Relaxed structures: Fm-3m Cu(111) on P-3m1 Er2O2Se(0001)

9 cells of Cu(111) on 4 of Er2O2Se(0001), with [01-1] along [11-20]; the film is strained by −0.5% and −0.5% in the plane and +0.3% along its normal. The learned potential PET-MAD placed the film on the substrate, for up to three pairs of terminations. DFT then relaxed up to 6 Å on each side of the interface, with the rest of the substrate held and the rest of the film rigid, and the same atoms of each slab alone.

The interface (Cu54Er24O24Se12), relaxed in r2SCAN+rVV10:
114
Lattice="7.5344 0 0 -3.7672 6.5249 0 0 0 44.8" pbc="T T F"
O 0 2.175 6.849
O 3.767 2.175 6.849
O -1.883 5.437 6.849
O 1.884 5.437 6.849
Er 1.882 1.087 7.433
Er 5.65 1.087 7.433
Er -0.001 4.349 7.433
Er 3.766 4.349 7.433
Se 0 0.002 9.437
Se 3.767 0.002 9.437
Se -1.884 3.264 9.437
Se 1.883 3.264 9.437
Er -0.004 2.174 11.44
Er 3.764 2.174 11.44
Er -1.887 5.436 11.44
Er 1.88 5.436 11.44
O 1.884 1.087 12.032
O 5.651 1.087 12.032
O 0 4.35 12.032
O 3.767 4.35 12.032
O 0 2.175 13.716
O 3.767 2.175 13.716
O -1.884 5.438 13.716
O 1.884 5.438 13.716
Er 1.884 1.087 14.273
Er 5.651 1.087 14.273
Er 0 4.35 14.273
Er 3.767 4.35 14.273
Se 0 0 16.23
Se 3.767 0 16.23
Se -1.884 3.263 16.23
Se 1.884 3.263 16.23
Er 0 2.175 18.187
Er 3.767 2.175 18.187
Er -1.884 5.438 18.187
Er 1.884 5.438 18.187
O 1.884 1.087 18.744
O 5.651 1.087 18.744
O 0 4.35 18.744
O 3.767 4.35 18.744
O 0 2.175 20.427
O 3.767 2.175 20.427
O -1.884 5.438 20.427
O 1.884 5.438 20.427
Er 1.883 1.087 20.985
Er 5.652 1.087 20.985
Er 0 4.35 20.976
Er 3.768 4.351 20.985
Se -1.86 3.275 22.93
Se 1.863 3.275 22.931
Se 0.001 6.5 22.93
Se 0.001 0 22.968
Er 3.771 2.174 24.782
Er 0.004 2.182 24.939
Er -1.875 5.434 24.939
Er 1.881 5.433 24.939
O 1.929 1.112 25.398
O 5.613 1.111 25.394
O 3.77 4.302 25.396
O 0 4.351 25.416
Cu 2.469 1.415 27.42
Cu 5.102 1.416 27.413
Cu 3.787 3.697 27.417
Cu -1.233 3.627 27.701
Cu 1.276 3.626 27.711
Cu 0.02 5.799 27.705
Cu 0.018 1.441 27.815
Cu -2.501 5.806 27.816
Cu 2.54 5.807 27.814
Cu 3.782 2.179 29.444
Cu 2.541 0.032 29.724
Cu 5.028 0.034 29.719
Cu 1.305 2.173 29.723
Cu 6.263 2.174 29.718
Cu 2.549 4.328 29.723
Cu 5.021 4.327 29.723
Cu 0.017 4.353 29.748
Cu 0.019 0.002 29.809
Cu 3.783 0.751 31.75
Cu 5.02 2.894 31.75
Cu 1.278 0.736 31.791
Cu 6.284 0.735 31.788
Cu 0.013 2.9 31.77
Cu 2.542 2.896 31.752
Cu -1.246 5.083 31.771
Cu 1.274 5.084 31.77
Cu 3.781 5.07 31.79
Cu 0.018 1.453 33.829
Cu 2.529 1.453 33.829
Cu 5.041 1.453 33.829
Cu -1.238 3.628 33.829
Cu 1.274 3.628 33.829
Cu 3.785 3.628 33.829
Cu -2.494 5.803 33.829
Cu 0.018 5.803 33.829
Cu 2.529 5.803 33.829
Cu -1.234 2.17 35.868
Cu 1.278 2.17 35.868
Cu 3.789 2.17 35.868
Cu -2.49 4.345 35.868
Cu 0.022 4.345 35.868
Cu 2.533 4.345 35.868
Cu -3.745 6.52 35.868
Cu -1.234 6.52 35.868
Cu 1.278 6.52 35.868
Cu 1.278 0.721 37.903
Cu 3.789 0.721 37.903
Cu 6.301 0.721 37.903
Cu 0.022 2.896 37.903
Cu 2.533 2.896 37.903
Cu 5.045 2.896 37.903
Cu -1.234 5.071 37.903
Cu 1.278 5.071 37.903
Cu 3.789 5.071 37.903

The strained slab of Fm-3m Cu(111) alone (Cu54), relaxed in r2SCAN+rVV10:
54
Lattice="7.5344 0 0 -3.7672 6.5249 0 0 0 24" pbc="T T F"
Cu 0.029 1.453 6.873
Cu 2.54 1.452 6.873
Cu 5.052 1.453 6.873
Cu -1.227 3.628 6.873
Cu 1.284 3.628 6.873
Cu 3.796 3.628 6.873
Cu -2.483 5.803 6.873
Cu 0.029 5.803 6.873
Cu 2.54 5.803 6.873
Cu 0.027 0.004 8.912
Cu 2.539 0.004 8.912
Cu 5.051 0.004 8.912
Cu -1.228 2.179 8.912
Cu 1.283 2.179 8.912
Cu 3.795 2.179 8.911
Cu -2.484 4.354 8.912
Cu 0.027 4.354 8.912
Cu 2.539 4.354 8.912
Cu 1.281 0.732 10.966
Cu 3.792 0.732 10.965
Cu 6.304 0.732 10.966
Cu 0.025 2.907 10.965
Cu 2.537 2.907 10.965
Cu 5.048 2.907 10.965
Cu -1.231 5.082 10.965
Cu 1.28 5.082 10.965
Cu 3.792 5.082 10.966
Cu 0.03 1.455 13.019
Cu 2.542 1.455 13.019
Cu 5.053 1.455 13.019
Cu -1.225 3.63 13.019
Cu 1.286 3.63 13.019
Cu 3.797 3.63 13.019
Cu -2.481 5.805 13.019
Cu 0.03 5.805 13.019
Cu 2.542 5.805 13.019
Cu -1.221 2.172 15.058
Cu 1.29 2.172 15.058
Cu 3.801 2.172 15.058
Cu -2.477 4.347 15.058
Cu 0.034 4.347 15.058
Cu 2.546 4.347 15.058
Cu -3.733 6.522 15.058
Cu -1.221 6.522 15.058
Cu 1.29 6.522 15.058
Cu 1.29 0.723 17.093
Cu 3.801 0.723 17.093
Cu 6.313 0.723 17.093
Cu 0.034 2.898 17.093
Cu 2.546 2.898 17.093
Cu 5.057 2.898 17.093
Cu -1.221 5.073 17.093
Cu 1.29 5.073 17.093
Cu 3.802 5.073 17.093
